Relaxed structures from a DFT study of these cases:
- tricarbonyl(trimethylenemethane)ruthenium adsorbed on a full inhibitor layer of butylphosphonic acid (bound by BuPO3H2 → PC4H10O3* + H*; 3.8 per nm²) on bare C54-TiSi2(001)
- the reaction [C4H9O3P]* + Ru(tmm)(CO)3 → [C4H9O3P]Ru(tmm)(CO)2* + CO (Ru(tmm)(CO)3 = tricarbonyl(trimethylenemethane)ruthenium) at a full inhibitor layer of butylphosphonic acid (bound by BuPO3H2 → PC4H10O3* + H*; 3.8 per nm²) on bare C54-TiSi2(001)
- tricarbonyl(trimethylenemethane)ruthenium adsorbed on a full inhibitor layer of butylphosphonic acid (bound by BuPO3H2 → PC4H10O3* + H*; 3.8 per nm²), less one molecule per cell, on bare C54-TiSi2(001)
- the reaction Ru(tmm)(CO)3 → Ru(tmm)(CO)2* + CO* (Ru(tmm)(CO)3 = tricarbonyl(trimethylenemethane)ruthenium) at a full inhibitor layer of butylphosphonic acid (bound by BuPO3H2 → PC4H10O3* + H*; 3.8 per nm²), less one molecule per cell, on bare C54-TiSi2(001)
- the reaction [C4H10O3P]* + Ru(tmm)(CO)3 → [C4H10O3P]Ru(tmm)(CO)2* + CO (Ru(tmm)(CO)3 = tricarbonyl(trimethylenemethane)ruthenium) at a full inhibitor layer of butylphosphonic acid (bound by BuPO3H2 → PC4H10O3* + H*; 3.8 per nm²), less one molecule per cell, on bare C54-TiSi2(001)

They can include metastable forms and reference structures, such as a clean host or a free molecule. Learned potentials proposed many of the starting structures, and made any amorphous part.

A slab (C27H61O18P5RuSi64Ti32), relaxed in r2SCAN+rVV10 with the first 48 atoms held:
208
Lattice="12.5473 0 0 -1.763 12.492 0 0 0 30" pbc="T T F"
Si 4.962 0.254 6
Ti 2.242 0.781 6
Si 12.07 1.307 6
Si 9.447 1.816 6
Ti 6.727 2.342 6
Si 4.008 2.869 6
Si 1.384 3.377 6
Ti 11.212 3.904 6
Si 8.493 4.43 6
Si 5.869 4.939 6
Ti 3.15 5.465 6
Si 0.43 5.992 6
Si 10.354 6.5 6
Ti 7.634 7.027 6
Si 4.915 7.553 6
Si 2.292 8.062 6
Ti -0.428 8.588 6
Si 9.4 9.115 6
Si 6.776 9.623 6
Ti 4.057 10.15 6
Si 1.338 10.676 6
Si -1.286 11.184 6
Ti 8.542 11.711 6
Si 5.822 12.238 6
Ti 0 0 8.127
Si 9.828 0.527 8.127
Si 7.204 1.035 8.127
Ti 4.485 1.562 8.127
Si 1.765 2.088 8.127
Si 11.689 2.596 8.127
Ti 8.97 3.123 8.127
Si 6.25 3.65 8.127
Si 3.627 4.158 8.127
Ti 0.907 4.684 8.127
Si 10.735 5.211 8.127
Si 8.112 5.719 8.127
Ti 5.392 6.246 8.127
Si 2.673 6.773 8.127
Si 0.049 7.281 8.127
Ti 9.877 7.808 8.127
Si 7.158 8.334 8.127
Si 4.534 8.842 8.127
Ti 1.815 9.369 8.127
Si -0.905 9.896 8.127
Si 9.019 10.404 8.127
Ti 6.299 10.931 8.127
Si 3.58 11.457 8.127
Si 0.956 11.965 8.127
Si 0.896 1.082 10.247
Si 8.215 1.944 10.233
Ti 2.675 3.135 10.224
Si 3.549 0.563 10.313
Ti 10.778 1.555 10.328
Si 5.253 2.706 10.254
Si -0.015 3.637 10.269
Si 9.886 4.195 10.263
Si 4.477 5.199 10.255
Si 1.833 5.685 10.309
Ti -0.868 6.256 10.269
Si 8.939 6.824 10.282
Si 6.326 7.278 10.256
Ti 3.606 7.79 10.298
Si 0.907 8.263 10.269
Si 10.831 8.848 10.257
Ti 8.077 9.384 10.261
Si 5.333 9.884 10.251
Si 2.713 10.405 10.251
Ti 0.056 10.906 10.31
Si 9.892 11.406 10.253
Ti 6.234 0.006 10.366
Ti 7.211 4.619 10.39
Si 7.185 12.028 10.356
Si 6.731 2.171 11.998
H 3.763 12.43 12.076
Si 11.197 0.017 12.328
Si 2.916 1.828 12.322
Si 10.215 3.054 12.329
Si -0.382 4.838 12.331
Si 6.77 6.137 12.345
Si 4.177 6.371 12.308
Si 3.214 9.317 12.325
Si 0.631 9.394 12.348
Si -0.562 12.376 12.277
Si 2.166 4.36 12.391
Ti 9.54 5.623 12.415
Si 11.206 7.593 12.372
Ti 10.435 10.145 12.449
Si 7.568 10.614 12.412
Ti 4.814 3.909 12.543
Ti 1.442 6.957 12.544
Si 8.516 8.203 12.535
Ti 5.852 8.582 12.513
Si 5.135 11.178 12.468
Ti 2.071 11.644 12.467
Ti 0.329 2.293 12.558
Si 8.082 3.796 13.223
H 4.072 2.095 13.301
H 10.706 6.547 13.591
H 5.063 11.8 13.82
H 8.894 5.114 14.015
C 7.492 9.213 13.996
O 6.306 8.761 14.384
O 1.879 11.981 14.41
O -0.019 2.037 14.482
O 1.77 6.979 14.52
O 10.577 10.153 14.479
O 5.087 3.927 14.561
Ti 8.684 10.85 14.669
O 7.555 3.514 14.805
H 4.291 5.3 15.14
O 10.807 0.324 15.3
O 5.931 1.642 15.364
P 6.138 3.116 15.375
H 10.302 7.621 15.465
H 5.869 10.622 15.52
O 4.01 6.159 15.563
H -0.51 7.805 15.637
H 5.994 0.131 15.712
P 11.825 1.385 15.67
H 7.023 12.04 15.701
H 1.459 4.514 15.768
P 2.526 6.576 15.764
P 2.351 11.729 15.823
O 3.888 11.697 15.945
P 10.858 9.807 15.99
H 10.188 3.021 16.146
C 11.078 8.042 16.116
C 6.606 11.12 16.127
O 1.908 10.305 16.321
H 11.822 3.579 16.417
O 7.339 6.869 16.442
H 2.45 8.692 16.418
H 0.87 10.315 16.412
H 3.647 1.427 16.525
O -0.532 10.621 16.511
H -1.185 12.298 16.522
O 0.361 0.762 16.635
C 11.138 2.749 16.621
C 1.645 5.244 16.569
O 9.531 10.277 16.596
O 2.627 7.779 16.752
C 7.488 7.953 16.797
H 0.67 5.653 16.854
C 3.504 0.444 16.983
C 6.145 3.766 17.044
H 6.061 4.853 16.995
H 2.436 0.298 17.103
H 11.03 6.318 17.329
H 8.263 3.803 17.383
H 3.279 4.131 17.409
H 4.902 9.565 17.429
H 5.243 3.375 17.529
C 10.976 7.396 17.505
C 6.312 11.215 17.536
Ru 7.678 9.674 17.562
H 7.515 2.251 17.742
C 7.382 3.335 17.835
C 2.344 4.579 17.758
H 9.979 7.58 17.915
H 8.033 12.454 17.939
H 0.444 7.983 18.027
C 11 2.555 18.135
H 1.715 3.744 18.093
C 5.62 10.068 18.066
H 5.288 0.589 18.184
C 4.234 0.336 18.328
H 10.069 2.031 18.367
C 7.321 11.761 18.368
H 11.813 1.92 18.499
C -0.511 7.806 18.532
H -0.625 4.444 18.575
H 10.171 4.49 18.618
H 3.304 6.309 18.615
H 2.447 11.788 18.675
H -1.13 9.888 18.783
H 1.505 0.998 18.942
C 11.037 3.878 18.894
C 2.623 5.514 18.931
H 3.653 2.275 19.041
H 6.366 5.683 19.116
H 8.124 5.713 19.105
H 5.407 10.039 19.129
H 1.691 6.012 19.216
H -0.343 6.955 19.201
C 8.06 8.944 19.225
C 7.299 3.717 19.311
C 3.625 1.24 19.394
C -0.886 9.013 19.387
H 7.177 11.797 19.44
C 7.255 5.221 19.552
C 2.197 0.87 19.777
H 6.416 3.24 19.754
H 8.164 3.292 19.828
H 4.181 4.354 19.901
H 10.799 8.787 20.016
H -0.058 9.29 20.043
C 3.21 4.796 20.137
H 0.373 12.318 20.098
H 4.261 1.204 20.284
O 8.176 8.526 20.295
C 11.087 3.685 20.402
H 2.554 3.992 20.48
H 1.837 1.49 20.601
H 7.256 5.454 20.618
H 11.991 3.143 20.692
H 10.231 3.105 20.756
H 11.081 4.64 20.93
H 3.358 5.486 20.969

A slab (C27H61O18P5RuSi64Ti32), relaxed in r2SCAN+rVV10 with the first 48 atoms held:
208
Lattice="12.5473 0 0 -1.763 12.492 0 0 0 30" pbc="T T F"
Si 4.962 0.254 6
Ti 2.242 0.781 6
Si 12.07 1.307 6
Si 9.447 1.816 6
Ti 6.727 2.342 6
Si 4.008 2.869 6
Si 1.384 3.377 6
Ti 11.212 3.904 6
Si 8.493 4.43 6
Si 5.869 4.939 6
Ti 3.15 5.465 6
Si 0.43 5.992 6
Si 10.354 6.5 6
Ti 7.634 7.027 6
Si 4.915 7.553 6
Si 2.292 8.062 6
Ti -0.428 8.588 6
Si 9.4 9.115 6
Si 6.776 9.623 6
Ti 4.057 10.15 6
Si 1.338 10.676 6
Si -1.286 11.184 6
Ti 8.542 11.711 6
Si 5.822 12.238 6
Ti 0 0 8.127
Si 9.828 0.527 8.127
Si 7.204 1.035 8.127
Ti 4.485 1.562 8.127
Si 1.765 2.088 8.127
Si 11.689 2.596 8.127
Ti 8.97 3.123 8.127
Si 6.25 3.65 8.127
Si 3.627 4.158 8.127
Ti 0.907 4.684 8.127
Si 10.735 5.211 8.127
Si 8.112 5.719 8.127
Ti 5.392 6.246 8.127
Si 2.673 6.773 8.127
Si 0.049 7.281 8.127
Ti 9.877 7.808 8.127
Si 7.158 8.334 8.127
Si 4.534 8.842 8.127
Ti 1.815 9.369 8.127
Si -0.905 9.896 8.127
Si 9.019 10.404 8.127
Ti 6.299 10.931 8.127
Si 3.58 11.457 8.127
Si 0.956 11.965 8.127
Si 8.212 1.95 10.239
Ti 2.678 3.132 10.227
Si 6.334 7.269 10.242
Si 5.321 9.905 10.241
Si 2.705 10.408 10.243
Si 9.897 11.394 10.243
Si 3.55 0.56 10.317
Si 0.893 1.08 10.258
Ti 10.776 1.561 10.33
Si 5.258 2.699 10.255
Si -0.011 3.635 10.282
Si 9.888 4.205 10.256
Si 4.474 5.196 10.254
Si 1.83 5.684 10.322
Ti -0.869 6.258 10.274
Si 8.939 6.834 10.281
Ti 3.612 7.788 10.287
Si 0.908 8.259 10.28
Si 10.825 8.853 10.264
Ti 8.062 9.389 10.261
Ti 0.055 10.902 10.31
Si 7.202 12.037 10.331
Ti 6.233 0.008 10.379
Ti 7.213 4.62 10.38
Si 6.743 2.189 12.012
H 3.762 12.45 12.092
Si 2.913 1.817 12.329
Si 10.197 3.072 12.323
Si -0.375 4.837 12.346
Si 6.773 6.135 12.335
Si 4.165 6.374 12.305
Si 3.204 9.295 12.298
Si -0.556 12.369 12.287
Si 9.414 12.49 12.297
Si 2.152 4.352 12.402
Ti 9.562 5.645 12.407
Si 11.229 7.611 12.383
Ti 5.846 8.574 12.443
Si 0.637 9.39 12.36
Si 7.458 10.646 12.377
Ti 4.812 3.912 12.529
Ti 10.438 10.162 12.472
Si 5.025 11.137 12.515
Ti 2.081 11.625 12.484
Ti 0.311 2.278 12.593
Ti 1.454 6.952 12.593
Si 8.496 8.253 12.564
Si 8.053 3.878 13.209
H 4.09 2.082 13.284
H 10.697 6.591 13.602
H 4.933 11.698 13.899
H 8.951 5.162 14.009
C 7.391 9.216 13.97
O 6.199 8.768 14.363
O 2.087 11.783 14.416
O -0.094 1.971 14.518
O 5.053 3.933 14.534
O 10.614 10.29 14.513
O 1.802 6.988 14.586
Ti 8.635 10.804 14.588
O 7.527 3.699 14.805
H 4.168 5.203 15.142
O 10.673 0.239 15.151
H 4.777 8.245 15.166
O 6.072 1.711 15.297
H 9.909 3.046 15.346
P 6.143 3.197 15.366
H 10.916 7.709 15.444
O 3.816 8.296 15.371
P 11.536 1.409 15.608
H 3.509 1.824 15.573
P 2.891 7.064 15.638
H 6.847 11.983 15.644
H 1.993 0.994 15.82
O 3.705 5.757 15.829
H 5.514 10.741 15.799
P 2.123 12.053 15.913
H 5.773 0.5 16.04
H -0.091 8.351 15.989
P 10.749 9.961 16.045
C 3.008 1.087 16.211
C 10.499 2.725 16.209
C -1.159 8.31 16.228
H 10.953 4.825 16.318
C 6.365 11.22 16.26
O 9.263 10.04 16.429
O 3.558 12.17 16.465
H -0.211 3.814 16.623
O 6.599 7.099 16.711
O 1.53 10.876 16.737
H 0.184 0.018 16.826
O 12.394 0.961 16.844
C 11.266 3.911 16.831
H 0.509 10.886 16.768
O -0.965 10.995 16.761
H 9.788 2.281 16.91
C 6.069 3.824 17.038
H 5.997 4.911 16.988
C 6.983 8.138 17.035
H 2.944 3.63 17.128
H 1.844 8.391 17.24
C 2.24 7.37 17.264
H 8.169 3.821 17.441
H 1.394 2.92 17.507
H 5.133 3.454 17.469
H 1.408 6.685 17.457
H -0.905 6.714 17.61
C 11.132 7.68 17.602
H 9.934 0.088 17.727
C 3.016 1.545 17.669
H 10.063 7.457 17.697
Ru 7.488 9.829 17.672
C 6.285 11.508 17.663
H 7.381 2.294 17.814
C 2.439 2.948 17.82
C 7.268 3.382 17.878
H 4.708 10.05 17.944
H 4.236 7.766 17.992
H 4.042 1.517 18.055
H 2.44 0.844 18.283
C 11.047 4.083 18.337
C 3.333 7.248 18.332
C 7.454 12.004 18.299
H 3.611 6.196 18.446
C 5.573 10.504 18.413
H 10.025 4.438 18.512
H 0.056 8.866 18.649
H 11.701 4.889 18.684
C -0.964 8.497 18.808
H 10.956 9.388 18.906
H 10.608 2.038 18.954
H -0.238 2.461 19.049
H 6.219 5.749 19.119
H 7.978 5.794 19.083
C 11.3 2.848 19.191
C 2.543 3.481 19.242
C 7.167 3.797 19.345
H 2.057 4.455 19.342
C 8.066 9.153 19.317
H 7.452 12.152 19.372
H 3.588 3.599 19.546
H 5.519 10.609 19.491
C 7.118 5.306 19.553
H 2.675 8.887 19.551
C 2.917 7.826 19.677
H 6.281 3.331 19.791
H 8.029 3.383 19.877
H 2.07 2.801 19.956
H -0.344 6.825 20.041
H 1.997 7.339 20.021
C -1.026 7.678 20.089
H 11.172 3.087 20.249
H 10.515 7.289 20.257
H 4.944 8.131 20.384
O 8.303 8.77 20.379
H 7.131 5.562 20.614
C 4.016 7.66 20.718
H 4.23 6.602 20.893
H -0.752 8.276 20.96
H 3.737 8.107 21.674

A slab (C20H55O15P5Si64Ti32), relaxed in r2SCAN+rVV10 with the first 48 atoms held:
191
Lattice="12.5473 0 0 -1.763 12.492 0 0 0 30" pbc="T T F"
Si 4.962 0.254 6
Ti 2.242 0.781 6
Si 12.07 1.307 6
Si 9.447 1.816 6
Ti 6.727 2.342 6
Si 4.008 2.869 6
Si 1.384 3.377 6
Ti 11.212 3.904 6
Si 8.493 4.43 6
Si 5.869 4.939 6
Ti 3.15 5.465 6
Si 0.43 5.992 6
Si 10.354 6.5 6
Ti 7.634 7.027 6
Si 4.915 7.553 6
Si 2.292 8.062 6
Ti -0.428 8.588 6
Si 9.4 9.115 6
Si 6.776 9.623 6
Ti 4.057 10.15 6
Si 1.338 10.676 6
Si -1.286 11.184 6
Ti 8.542 11.711 6
Si 5.822 12.238 6
Ti 0 0 8.127
Si 9.828 0.527 8.127
Si 7.204 1.035 8.127
Ti 4.485 1.562 8.127
Si 1.765 2.088 8.127
Si 11.689 2.596 8.127
Ti 8.97 3.123 8.127
Si 6.25 3.65 8.127
Si 3.627 4.158 8.127
Ti 0.907 4.684 8.127
Si 10.735 5.211 8.127
Si 8.112 5.719 8.127
Ti 5.392 6.246 8.127
Si 2.673 6.773 8.127
Si 0.049 7.281 8.127
Ti 9.877 7.808 8.127
Si 7.158 8.334 8.127
Si 4.534 8.842 8.127
Ti 1.815 9.369 8.127
Si -0.905 9.896 8.127
Si 9.019 10.404 8.127
Ti 6.299 10.931 8.127
Si 3.58 11.457 8.127
Si 0.956 11.965 8.127
Si 0.906 1.079 10.245
Si 8.209 1.923 10.239
Ti 2.684 3.135 10.227
Si 6.33 7.254 10.241
Ti 3.613 7.776 10.235
Ti 8.053 9.395 10.242
Si 3.583 0.539 10.318
Ti 10.773 1.57 10.304
Si 5.253 2.716 10.252
Si -0.01 3.631 10.264
Si 9.886 4.205 10.261
Si 4.451 5.221 10.283
Si 1.832 5.692 10.309
Ti -0.878 6.266 10.281
Si 8.929 6.829 10.282
Si 0.901 8.259 10.273
Si 10.826 8.866 10.266
Si 5.32 9.901 10.253
Si 2.747 10.356 10.276
Ti 0.076 10.891 10.309
Si 9.872 11.415 10.259
Ti 7.203 4.63 10.382
Si 7.196 11.999 10.435
Ti 4.489 12.478 10.402
Si 6.717 2.191 12.015
H 3.858 12.224 12.14
Si 11.251 0.095 12.296
Si 2.934 1.798 12.31
Si 10.172 3.047 12.321
Si -0.391 4.808 12.307
Ti 5.806 8.552 12.33
Si -0.525 12.382 12.279
Si 2.149 4.36 12.38
Ti 9.575 5.627 12.422
Si 6.623 6.11 12.351
Si 4.064 6.501 12.359
Si 11.167 7.639 12.408
Si 8.545 8.133 12.391
Si 3.203 9.121 12.371
Si 0.623 9.369 12.357
Ti 10.394 10.162 12.478
Si 7.616 10.475 12.515
Ti 2.07 11.592 12.471
Ti 0.349 2.304 12.563
Ti 4.779 3.924 12.555
Ti 1.414 6.932 12.586
Si 5.182 11.092 12.553
Si 8.009 3.882 13.202
H 4.073 2.072 13.305
H 10.711 6.603 13.634
H 5.112 11.722 13.917
H 8.893 5.167 14.011
O 2.112 11.811 14.392
O 0.011 2.141 14.529
O 10.539 10.506 14.497
Ti 8.733 11.449 14.476
O 4.986 3.947 14.566
O 1.455 6.856 14.6
H 3.88 7.887 14.623
O 7.478 3.648 14.789
O 10.484 0.785 15.125
H 3.708 4.802 15.229
H 10.229 3.665 15.349
P 6.098 3.376 15.497
H 10.132 7.964 15.534
P 11.552 1.773 15.613
O 3.719 7.6 15.556
H 3.493 1.821 15.692
P 2.48 6.64 15.69
O 2.975 5.168 15.802
O 5.954 1.949 15.873
P 2.117 12.011 15.897
H 2.003 0.95 16.008
P 10.445 10.216 16.054
H 5.75 0.431 16.228
C 10.731 3.23 16.219
H -0.79 8.232 16.159
C 3.048 1.039 16.314
H 11.593 5.198 16.338
C 10.7 8.469 16.324
O 8.966 10.578 16.292
O 3.565 12.036 16.455
H 6.099 5.482 16.593
O 1.436 10.822 16.638
H 0.425 10.901 16.692
H 0.049 0.221 16.828
H 0.152 3.944 16.84
O -1.125 11.099 16.797
O 12.292 1.171 16.862
H 9.937 2.887 16.887
C 11.653 4.26 16.901
C 6.106 4.443 16.94
H 1.449 8.039 17.239
C 1.803 7.004 17.291
H 8.192 4.551 17.419
H 0.93 6.357 17.428
H 2.955 3.491 17.517
H 5.152 4.266 17.451
H 10.148 6.928 17.703
C 10.211 8.019 17.706
C 3.186 1.375 17.801
H 9.189 8.385 17.849
H 1.476 2.648 17.907
C 7.277 4.168 17.883
H 7.407 3.086 17.991
H 4.249 1.405 18.062
C 2.538 2.706 18.154
H 3.656 7.503 18.27
H 2.736 0.578 18.404
C 11.281 4.515 18.362
H 10.255 4.898 18.404
H 3.203 5.811 18.421
C 2.807 6.832 18.433
H 5.98 6.584 18.724
H 7.731 6.789 18.71
H -0.439 8.127 18.706
H -0.63 5.32 18.75
H 10.743 2.487 18.949
C 11.083 8.472 18.872
H 11.13 9.564 18.895
C 6.904 6.304 19.234
H -0.138 2.912 19.301
C 11.392 3.302 19.276
C 7.096 4.794 19.265
C 2.715 3.072 19.62
H 6.237 4.324 19.758
C 2.189 7.118 19.796
H 1.788 8.137 19.805
H 3.772 3.189 19.874
H 2.207 4.008 19.865
H 7.97 4.548 19.876
H 1.333 6.45 19.953
H 6.86 6.718 20.243
H 10.541 6.855 20.216
C 10.572 7.947 20.207
H 2.306 2.296 20.273
H 11.105 3.564 20.296
H 9.559 8.307 20.402
H 4.036 7.636 20.8
H 3.604 5.932 20.933
C 3.198 6.947 20.923
H 11.206 8.271 21.034
H 2.747 7.137 21.898

A slab (C27H61O18P5RuSi64Ti32), relaxed in r2SCAN+rVV10 with the first 48 atoms held:
208
Lattice="12.5473 0 0 -1.763 12.492 0 0 0 30" pbc="T T F"
Si 4.962 0.254 6
Ti 2.242 0.781 6
Si 12.07 1.307 6
Si 9.447 1.816 6
Ti 6.727 2.342 6
Si 4.008 2.869 6
Si 1.384 3.377 6
Ti 11.212 3.904 6
Si 8.493 4.43 6
Si 5.869 4.939 6
Ti 3.15 5.465 6
Si 0.43 5.992 6
Si 10.354 6.5 6
Ti 7.634 7.027 6
Si 4.915 7.553 6
Si 2.292 8.062 6
Ti -0.428 8.588 6
Si 9.4 9.115 6
Si 6.776 9.623 6
Ti 4.057 10.15 6
Si 1.338 10.676 6
Si -1.286 11.184 6
Ti 8.542 11.711 6
Si 5.822 12.238 6
Ti 0 0 8.127
Si 9.828 0.527 8.127
Si 7.204 1.035 8.127
Ti 4.485 1.562 8.127
Si 1.765 2.088 8.127
Si 11.689 2.596 8.127
Ti 8.97 3.123 8.127
Si 6.25 3.65 8.127
Si 3.627 4.158 8.127
Ti 0.907 4.684 8.127
Si 10.735 5.211 8.127
Si 8.112 5.719 8.127
Ti 5.392 6.246 8.127
Si 2.673 6.773 8.127
Si 0.049 7.281 8.127
Ti 9.877 7.808 8.127
Si 7.158 8.334 8.127
Si 4.534 8.842 8.127
Ti 1.815 9.369 8.127
Si -0.905 9.896 8.127
Si 9.019 10.404 8.127
Ti 6.299 10.931 8.127
Si 3.58 11.457 8.127
Si 0.956 11.965 8.127
Si 8.165 2.003 10.227
Si 5.252 2.713 10.244
Ti 2.683 3.131 10.232
Si 9.869 4.236 10.227
Ti 3.604 7.789 10.228
Ti 8.07 9.379 10.21
Si 9.921 11.37 10.21
Si 0.908 1.043 10.28
Ti 10.754 1.558 10.322
Si -0.006 3.619 10.268
Si 4.437 5.25 10.296
Si 1.834 5.678 10.321
Ti -0.881 6.257 10.275
Si 8.908 6.835 10.276
Si 6.295 7.324 10.25
Si 0.9 8.262 10.271
Si 10.817 8.856 10.264
Si 5.327 9.914 10.28
Si 2.753 10.361 10.289
Ti 0.062 10.897 10.309
Si 7.247 11.929 10.34
Si 3.577 0.545 10.352
Ti 7.178 4.659 10.424
Ti 4.503 12.479 10.394
Si 6.679 2.194 12.046
Si 11.338 0.018 12.218
H 3.955 12.143 12.159
Si 10.196 3.111 12.264
Si -0.381 4.818 12.305
Si 6.673 6.23 12.336
Si 2.893 1.847 12.363
Si 2.105 4.301 12.426
Ti 9.556 5.615 12.411
Si 4.062 6.535 12.362
Si 11.191 7.601 12.389
Si 8.573 8.142 12.367
Ti 5.838 8.657 12.439
Si 3.152 9.089 12.371
Si 0.595 9.402 12.358
Si 7.77 10.578 12.406
Si -0.465 12.348 12.361
Si 5.393 11.212 12.52
Ti 2.121 11.589 12.49
Ti 0.277 2.272 12.599
Ti 4.746 3.959 12.563
Ti 1.383 6.933 12.578
Ti 10.384 10.12 12.579
Ti 8.848 0.82 12.71
Si 8.011 3.862 13.181
H 4.027 2.146 13.361
H 10.688 6.619 13.634
H 5.606 12.245 13.699
H 8.824 5.165 13.987
O 2.514 11.887 14.332
O 12.076 2.015 14.412
O 9.717 1.034 14.463
O 5.003 4.107 14.511
O 1.321 6.843 14.54
O 10.607 10.187 14.458
H 5.146 8.274 14.603
O 7.436 3.54 14.737
H 6.194 6.231 14.838
H 6.826 8.953 14.812
H 3.578 5.397 15.143
P 10.86 1.661 15.303
H 10.245 3.95 15.341
C 5.886 8.688 15.314
P 6.078 3.671 15.538
H 1.97 0.366 15.732
H 7.725 6.395 15.655
H 5.447 9.606 15.703
H 3.238 1.596 15.764
C 6.646 6.335 15.832
P 2.098 6.919 15.837
O 3.158 5.763 15.946
H 10.055 7.832 15.892
P 2.37 11.93 15.861
O 2.921 8.221 15.99
P 10.928 9.994 15.95
C 10.239 3.145 16.085
H 2.535 9.158 16.115
O -0.196 9.328 16.073
C 2.896 0.666 16.236
H 8.809 9.027 16.228
H 0.567 9.95 16.247
H 5.638 1.001 16.299
O 5.756 2.425 16.283
H 9.193 2.948 16.331
C 6.115 7.645 16.406
O 7.548 11.093 16.397
O 3.739 12.466 16.446
O 11.257 0.76 16.47
C 9.815 8.706 16.511
O 2.054 10.577 16.455
H 10.074 12.364 16.474
C 6.309 5.073 16.634
O 10.893 11.28 16.716
H 0.07 7.157 16.939
H 5.161 7.464 16.904
C 6.653 11.471 17.019
H -0.489 3.702 17.118
H 5.359 5.194 17.163
C 1.004 6.67 17.224
H 6.798 8.048 17.164
C 10.997 3.553 17.344
H 0.818 5.592 17.272
H 10.601 5.666 17.289
H 0.81 1.892 17.363
H 7.065 4.814 17.379
H 2.183 2.963 17.624
C 2.655 0.874 17.729
C 1.705 2.038 17.974
H 9.332 4.712 18.04
C 10.419 4.82 17.962
C 9.879 8.364 18.001
H 10.948 2.736 18.068
Ru 5.236 11.994 18.132
H 3.604 1.066 18.237
H 9.339 7.424 18.156
H 0.465 12.451 18.152
C 7.604 1.268 18.325
H 10.918 8.166 18.294
H 3.54 9.706 18.316
H 3.593 6.679 18.429
H 1.703 8.282 18.479
O 8.071 2.3 18.556
C 1.509 7.207 18.565
H 5.274 9.157 18.626
H 8.244 9.603 18.613
C 4.523 9.933 18.712
H 9.802 10.378 18.77
C 9.282 9.428 18.915
H 2.572 5.412 19.083
C 2.747 6.496 19.1
C 10.998 5.097 19.342
H -0.459 5.156 19.309
H 0.695 7.105 19.29
C 1.311 2.167 19.437
C 4.849 3.363 19.439
H 2.698 11.759 19.431
H 0.658 3.026 19.604
H 0.774 1.275 19.771
H 10.625 6.034 19.762
C 4.645 10.879 19.77
C 3.703 11.944 19.796
O 5.678 3.998 19.862
H 6.792 10.556 19.937
H 10.737 4.292 20.033
C 6.008 11.299 20.011
H 2.191 2.285 20.072
C 9.338 9.009 20.377
H 5.576 0.236 20.535
C 3.104 6.948 20.508
H 3.289 8.024 20.536
H 8.779 8.084 20.546
H 10.37 8.833 20.693
H 6.184 12.083 20.738
H 4.002 6.447 20.872
H 8.92 9.775 21.032
H 2.292 6.728 21.206
